Relaxed structures: Mg2Al2Se3Te2

In Mg2Al2Se3Te2, every Al atom was replaced by Ga or In. Each began in the structure of Mg2Al2Se3Te2, and the atoms and the lattice relaxed within its symmetry.

Mg2Al2Se3Te2 (P-3m1), relaxed in rev-vdW-DF2 (VASP):
{"group": "P-3m1", "cell": {"a": 4.056, "c": 16.554}, "sites": [["Al", "2d", "1/3", "2/3", 0.684], ["Mg", "2d", "1/3", "2/3", 0.0948], ["Se", "1a", 0, 0, 0], ["Se", "2d", "1/3", "2/3", 0.8241], ["Te", "2d", "1/3", "2/3", 0.3935]]}

Mg2Al2Se3Te2 (P-3m1), relaxed in LDA (GPAW):
{"group": "P-3m1", "cell": {"a": 3.994, "c": 16.243}, "sites": [["Al", "2d", "1/3", "2/3", 0.6827], ["Mg", "2d", "1/3", "2/3", 0.0948], ["Se", "1a", 0, 0, 0], ["Se", "2d", "1/3", "2/3", 0.8239], ["Te", "2d", "1/3", "2/3", 0.3953]]}

Mg2Ga2Se3Te2 (P-3m1), relaxed in rev-vdW-DF2 (VASP):
{"group": "P-3m1", "cell": {"a": 4.065, "c": 16.482}, "sites": [["Ga", "2d", "1/3", "2/3", 0.6826], ["Mg", "2d", "1/3", "2/3", 0.0956], ["Se", "1a", 0, 0, 0], ["Se", "2d", "1/3", "2/3", 0.825], ["Te", "2d", "1/3", "2/3", 0.395]]}

Mg2Ga2Se3Te2 (P-3m1), relaxed in LDA (GPAW):
{"group": "P-3m1", "cell": {"a": 3.997, "c": 16.134}, "sites": [["Ga", "2d", "1/3", "2/3", 0.6805], ["Mg", "2d", "1/3", "2/3", 0.0959], ["Se", "1a", 0, 0, 0], ["Se", "2d", "1/3", "2/3", 0.8243], ["Te", "2d", "1/3", "2/3", 0.3972]]}

Mg2Ga2Se3Te2 (P-3m1), relaxed in r2SCAN+D3(BJ) (VASP):
{"group": "P-3m1", "cell": {"a": 4.029, "c": 16.47}, "sites": [["Ga", "2d", "1/3", "2/3", 0.6848], ["Mg", "2d", "1/3", "2/3", 0.0948], ["Se", "1a", 0, 0, 0], ["Se", "2d", "1/3", "2/3", 0.8253], ["Te", "2d", "1/3", "2/3", 0.3914]]}

Mg2In2Se3Te2 (P-3m1), relaxed in rev-vdW-DF2 (VASP):
{"group": "P-3m1", "cell": {"a": 4.183, "c": 16.964}, "sites": [["In", "2d", "1/3", "2/3", 0.6847], ["Mg", "2d", "1/3", "2/3", 0.0921], ["Se", "1a", 0, 0, 0], ["Se", "2d", "1/3", "2/3", 0.8341], ["Te", "2d", "1/3", "2/3", 0.4018]]}

Mg2In2Se3Te2 (P-3m1), relaxed in LDA (GPAW):
{"group": "P-3m1", "cell": {"a": 4.109, "c": 16.544}, "sites": [["In", "2d", "1/3", "2/3", 0.6827], ["Mg", "2d", "1/3", "2/3", 0.0925], ["Se", "1a", 0, 0, 0], ["Se", "2d", "1/3", "2/3", 0.8329], ["Te", "2d", "1/3", "2/3", 0.4037]]}

Mg2Ga2Se3Te2 (P-3m1), held on the lattice of Mg2Al2Se3Te2, relaxed in rev-vdW-DF2 (VASP):
{"group": "P-3m1", "cell": {"a": 4.056, "c": 16.553}, "sites": [["Ga", "2d", "1/3", "2/3", 0.6834], ["Mg", "2d", "1/3", "2/3", 0.0954], ["Se", "1a", 0, 0, 0], ["Se", "2d", "1/3", "2/3", 0.8252], ["Te", "2d", "1/3", "2/3", 0.3942]]}

Mg2Ga2Se3Te2 (P-3m1), held on the lattice of Mg2Al2Se3Te2, relaxed in LDA (GPAW):
{"group": "P-3m1", "cell": {"a": 3.993, "c": 16.243}, "sites": [["Ga", "2d", "1/3", "2/3", 0.6819], ["Mg", "2d", "1/3", "2/3", 0.0955], ["Se", "1a", 0, 0, 0], ["Se", "2d", "1/3", "2/3", 0.8249], ["Te", "2d", "1/3", "2/3", 0.3954]]}

Mg2Ga2Se3Te2 (P-3m1), held on the lattice of Mg2Al2Se3Te2, relaxed in r2SCAN+D3(BJ) (VASP):
{"group": "P-3m1", "cell": {"a": 4.026, "c": 16.536}, "sites": [["Ga", "2d", "1/3", "2/3", 0.6855], ["Mg", "2d", "1/3", "2/3", 0.0946], ["Se", "1a", 0, 0, 0], ["Se", "2d", "1/3", "2/3", 0.8255], ["Te", "2d", "1/3", "2/3", 0.3906]]}
